Relaxed crystal structures

Ca3PbS4 (Cmmm), relaxed in r2SCAN+rVV10:
{"group": "Cmmm", "cell": {"a": 11.512, "b": 8.16, "c": 4.058}, "sites": [["Pb", "2a", 0, 0, 0], ["Ca", "2b", 0.5, 0, 0], ["Ca", "4f", 0.25, 0.25, 0.5], ["S", "4g", 0.2552, 0, 0], ["S", "4j", 0, 0.2611, 0.5]]}

Ca4PbS5 (I4/m), relaxed in r2SCAN+rVV10:
{"group": "I4/m", "cell": {"a": 9.068, "c": 5.741}, "sites": [["Pb", "2a", 0, 0, 0], ["Ca", "8h", 0.1996, 0.3968, 0], ["S", "2b", 0, 0, 0.5], ["S", "8h", 0.3084, 0.1042, 0]]}

Sr4Ca3PbS8 (R-3m), relaxed in r2SCAN+rVV10:
{"group": "R-3m", "cell": {"a": 8.333, "c": 20.353}, "sites": [["Pb", "3a", 0, 0, 0], ["Ca", "9e", 0.5, 0, 0], ["Sr", "3b", 0, 0, 0.5], ["Sr", "9d", 0.5, 0, 0.5], ["S", "6c", 0, 0, 0.2543], ["S", "18h", 0.1703, 0.8297, 0.0804]]}

Sr2Ca3PbS6 (C2/m), relaxed in r2SCAN+rVV10:
{"group": "C2/m", "cell": {"a": 7.136, "b": 12.36, "c": 7.173, "beta": 109.36}, "sites": [["Pb", "2b", 0, 0.5, 0], ["Sr", "4g", 0, 0.167, 0], ["Ca", "2c", 0, 0, 0.5], ["Ca", "4h", 0, 0.3349, 0.5], ["S", "4i", 0.2536, 0, 0.2646], ["S", "8j", 0.2555, 0.3328, 0.2648]]}

Ba3CaS4 (Cmmm), relaxed in r2SCAN+rVV10:
{"group": "Cmmm", "cell": {"a": 12.455, "b": 8.821, "c": 4.405}, "sites": [["Ca", "2a", 0, 0, 0], ["Ba", "2b", 0.5, 0, 0], ["Ba", "4f", 0.25, 0.25, 0.5], ["S", "4g", 0.2402, 0, 0], ["S", "4j", 0, 0.233, 0.5]]}

Ca3PbS4 (I4132), relaxed in r2SCAN+rVV10:
{"group": "I4_132", "cell": {"a": 11.508}, "sites": [["Pb", "8a", 0.125, 0.125, 0.125], ["Ca", "24h", 0.125, 0.3763, 0.8737], ["S", "24g", 0.125, 0.1312, 0.3812], ["S", "8b", 0.875, 0.875, 0.875]]}

Ca3SnS4 (I4132), relaxed in r2SCAN+rVV10:
{"group": "I4_132", "cell": {"a": 11.443}, "sites": [["Sn", "8a", 0.125, 0.125, 0.125], ["Ca", "24h", 0.125, 0.3756, 0.8744], ["S", "24g", 0.125, 0.1288, 0.3788], ["S", "8b", 0.875, 0.875, 0.875]]}
